Relaxed structures: Imm2 Cu2GeTe3(010) on P-6m2 InSe(0001)

5 cells of Cu2GeTe3(010) on 9 of InSe(0001), with [20-1] along [14-50]; the film is strained by +4.8% and −4.3% in the plane and +0.5% along its normal. The learned potential PET-MAD placed the film on the substrate, for up to three pairs of terminations. DFT then relaxed up to 6 Å on each side of the interface, with the rest of the substrate held and the rest of the film rigid, and the same atoms of each slab alone.

The interface (20 Cu, 10 Ge, 72 In, 72 Se and 30 Te atoms), relaxed in r2SCAN+rVV10:
204
Lattice="10.0649 3.4866 0 -6.039 10.4598 0 0 0 60.48" pbc="T T F"
Se 0.005 0.007 7.933
Se -2.008 3.493 7.933
Se 2.018 3.493 7.933
Se 6.044 3.493 7.933
Se -4.021 6.98 7.933
Se 0.005 6.98 7.933
Se 4.031 6.98 7.933
Se -2.008 10.467 7.933
Se 2.018 10.467 7.933
In 0.005 2.331 9.205
In 4.031 2.331 9.205
In -2.008 5.817 9.205
In 2.018 5.817 9.205
In 6.044 5.817 9.205
In -4.021 9.304 9.205
In 0.005 9.304 9.205
In 4.031 9.304 9.205
In 2.018 12.79 9.205
In 0 2.324 11.994
In 4.026 2.324 11.994
In -2.013 5.811 11.994
In 2.013 5.811 11.994
In 6.039 5.811 11.994
In -4.026 9.298 11.994
In 0 9.298 11.994
In 4.026 9.298 11.994
In 2.013 12.784 11.994
Se 0 0 13.262
Se -2.013 3.487 13.262
Se 2.013 3.487 13.262
Se 6.039 3.487 13.262
Se -4.026 6.973 13.262
Se 0 6.973 13.262
Se 4.026 6.973 13.262
Se -2.013 10.46 13.262
Se 2.013 10.46 13.262
Se 2.013 1.162 16.383
Se 0 4.649 16.383
Se 4.026 4.649 16.383
Se 8.052 4.649 16.383
Se -2.013 8.135 16.383
Se 2.013 8.135 16.383
Se 6.039 8.135 16.383
Se 0 11.622 16.383
Se 4.026 11.622 16.383
In 0 0 17.652
In -2.013 3.487 17.652
In 2.013 3.487 17.652
In 6.039 3.487 17.652
In -4.026 6.973 17.652
In 0 6.973 17.652
In 4.026 6.973 17.652
In -2.013 10.46 17.652
In 2.013 10.46 17.652
In 0 0 20.439
In -2.013 3.487 20.439
In 2.013 3.487 20.439
In 6.039 3.487 20.439
In -4.026 6.973 20.439
In 0 6.973 20.439
In 4.026 6.973 20.439
In -2.013 10.46 20.439
In 2.013 10.46 20.439
Se 2.013 1.162 21.707
Se 0 4.649 21.707
Se 4.026 4.649 21.707
Se 8.052 4.649 21.707
Se -2.013 8.135 21.707
Se 2.013 8.135 21.707
Se 6.039 8.135 21.707
Se 0 11.622 21.707
Se 4.026 11.622 21.707
Se 0 0 24.829
Se -2.013 3.487 24.829
Se 2.013 3.487 24.829
Se 6.039 3.487 24.829
Se -4.026 6.973 24.829
Se 0 6.973 24.829
Se 4.026 6.973 24.829
Se -2.013 10.46 24.829
Se 2.013 10.46 24.829
In 0 2.324 26.097
In 4.026 2.324 26.097
In -2.013 5.811 26.097
In 2.013 5.811 26.097
In 6.039 5.811 26.097
In -4.026 9.298 26.097
In 0 9.298 26.097
In 4.026 9.298 26.097
In 2.013 12.784 26.097
In 0 2.324 28.885
In 4.026 2.324 28.885
In -2.013 5.811 28.885
In 2.013 5.811 28.885
In 6.039 5.811 28.885
In -4.026 9.298 28.885
In 0 9.298 28.885
In 4.026 9.298 28.885
In 2.013 12.784 28.885
Se 0 0 30.152
Se -2.013 3.487 30.152
Se 2.013 3.487 30.152
Se 6.039 3.487 30.152
Se -4.026 6.973 30.152
Se 0 6.973 30.152
Se 4.026 6.973 30.152
Se -2.013 10.46 30.152
Se 2.013 10.46 30.152
Se 2.013 1.162 33.274
Se 0 4.649 33.274
Se 4.026 4.649 33.274
Se 8.052 4.649 33.274
Se -2.013 8.135 33.274
Se 2.013 8.135 33.274
Se 6.039 8.135 33.274
Se 0 11.622 33.274
Se 4.026 11.622 33.274
In 2.016 3.488 34.534
In 6.034 3.486 34.537
In -0.001 6.973 34.535
In 4.028 6.973 34.544
In 8.047 6.974 34.535
In -6.034 10.46 34.529
In -2.016 10.458 34.543
In 2.016 10.46 34.533
In 6.039 10.458 34.547
In 2.028 3.475 37.315
In 6 3.459 37.324
In 0.005 6.949 37.318
In 8.02 6.945 37.318
In 4.03 6.959 37.335
In -6.001 10.443 37.305
In -2.035 10.431 37.337
In 2.05 10.44 37.312
In 6.035 10.434 37.345
Se 8.053 4.592 38.537
Se 2.014 1.174 38.612
Se -0.016 4.605 38.553
Se 4.016 4.647 38.625
Se -2.002 8.102 38.603
Se 2.007 8.121 38.584
Se 6.036 8.116 38.632
Se 0.015 11.575 38.56
Se 4.034 11.631 38.602
Te 5.442 2.503 41.718
Te 1.045 5.994 41.725
Te 8.253 6.022 41.731
Te -3.38 9.433 41.698
Te 3.891 9.429 41.702
Cu 0.406 3.612 42.247
Cu 7.642 3.624 42.231
Cu -1.199 10.57 42.237
Cu -3.991 7.058 42.255
Cu 3.252 7.064 42.266
Te 1.858 2.488 43.943
Ge -4.399 10.258 43.922
Ge 2.86 10.257 43.919
Te 3.062 12.95 43.925
Ge 4.459 3.297 43.961
Te -2.554 5.987 43.988
Te 4.69 5.978 43.985
Ge 0.047 6.785 43.962
Ge 7.287 6.795 43.984
Te 0.253 9.47 43.952
Te 5.603 2.396 46.134
Cu 0.733 3.358 46.061
Cu 7.981 3.351 46.052
Te 1.178 5.879 46.14
Te 8.428 5.873 46.145
Cu -3.708 6.865 46.082
Cu 3.542 6.862 46.08
Te -3.262 9.383 46.12
Te 3.986 9.381 46.122
Cu -0.883 10.336 46.065
Te 1.974 2.398 48.079
Cu 4.353 3.359 48.135
Te -2.455 5.885 48.079
Te 4.792 5.885 48.079
Cu -0.076 6.845 48.135
Cu 7.171 6.845 48.135
Te 0.363 9.371 48.079
Cu -4.504 10.332 48.135
Cu 2.742 10.332 48.135
Te 3.181 12.858 48.079
Te 5.493 2.487 50.242
Te 1.064 5.974 50.242
Te 8.311 5.974 50.242
Te -3.364 9.46 50.242
Te 3.882 9.46 50.242
Ge 0.851 3.277 50.277
Ge 8.098 3.277 50.277
Ge -3.577 6.763 50.277
Ge 3.669 6.763 50.277
Ge -0.759 10.25 50.277
Cu 4.006 3.631 51.905
Cu -0.422 7.118 51.905
Cu 6.824 7.118 51.905
Cu -4.851 10.604 51.905
Cu 2.396 10.604 51.905
Te 1.827 2.511 52.533
Te -2.602 5.998 52.533
Te 4.645 5.998 52.533
Te 0.216 9.484 52.533
Te 3.034 12.971 52.533

The strained slab of Imm2 Cu2GeTe3(010) alone (20 Cu, 10 Ge and 30 Te atoms), relaxed in r2SCAN+rVV10:
60
Lattice="10.0649 3.4866 0 -6.039 10.4598 0 0 0 24" pbc="T T F"
Te 5.477 2.495 6.604
Te 1.047 5.981 6.604
Te 8.294 5.982 6.604
Te -3.379 9.467 6.605
Te 3.867 9.467 6.604
Cu 0.401 3.621 7.206
Cu 7.649 3.622 7.206
Cu -4.027 7.107 7.207
Cu 3.22 7.107 7.206
Cu -1.208 10.595 7.207
Ge 4.462 3.286 8.835
Ge 0.033 6.772 8.835
Ge 7.28 6.773 8.835
Ge -4.395 10.259 8.835
Ge 2.852 10.259 8.835
Te 1.863 2.486 8.879
Te -2.565 5.973 8.879
Te 4.681 5.973 8.879
Te 0.253 9.459 8.879
Te 3.071 12.946 8.879
Te 5.599 2.397 11.03
Cu 0.725 3.364 10.984
Cu 7.972 3.364 10.984
Te 1.17 5.884 11.03
Te 8.417 5.884 11.03
Cu -3.704 6.851 10.984
Cu 3.543 6.851 10.984
Te -3.258 9.37 11.03
Te 3.988 9.37 11.03
Cu -0.886 10.337 10.984
Te 1.978 2.396 12.991
Cu 4.357 3.357 13.047
Te -2.451 5.883 12.991
Te 4.796 5.883 12.991
Cu -0.071 6.843 13.047
Cu 7.175 6.843 13.047
Te 0.368 9.369 12.991
Cu -4.5 10.33 13.047
Cu 2.747 10.33 13.047
Te 3.186 12.856 12.991
Te 5.497 2.485 15.154
Ge 0.856 3.275 15.189
Ge 8.102 3.275 15.189
Te 1.069 5.972 15.154
Te 8.315 5.972 15.154
Ge -3.573 6.761 15.189
Ge 3.674 6.761 15.189
Te -3.36 9.459 15.154
Te 3.887 9.459 15.154
Ge -0.755 10.248 15.189
Cu 4.011 3.629 16.817
Cu -0.418 7.116 16.817
Cu 6.829 7.116 16.817
Cu -4.846 10.602 16.817
Cu 2.4 10.602 16.817
Te 1.831 2.509 17.445
Te -2.598 5.995 17.445
Te 4.649 5.996 17.445
Te 0.221 9.482 17.445
Te 3.039 12.969 17.445
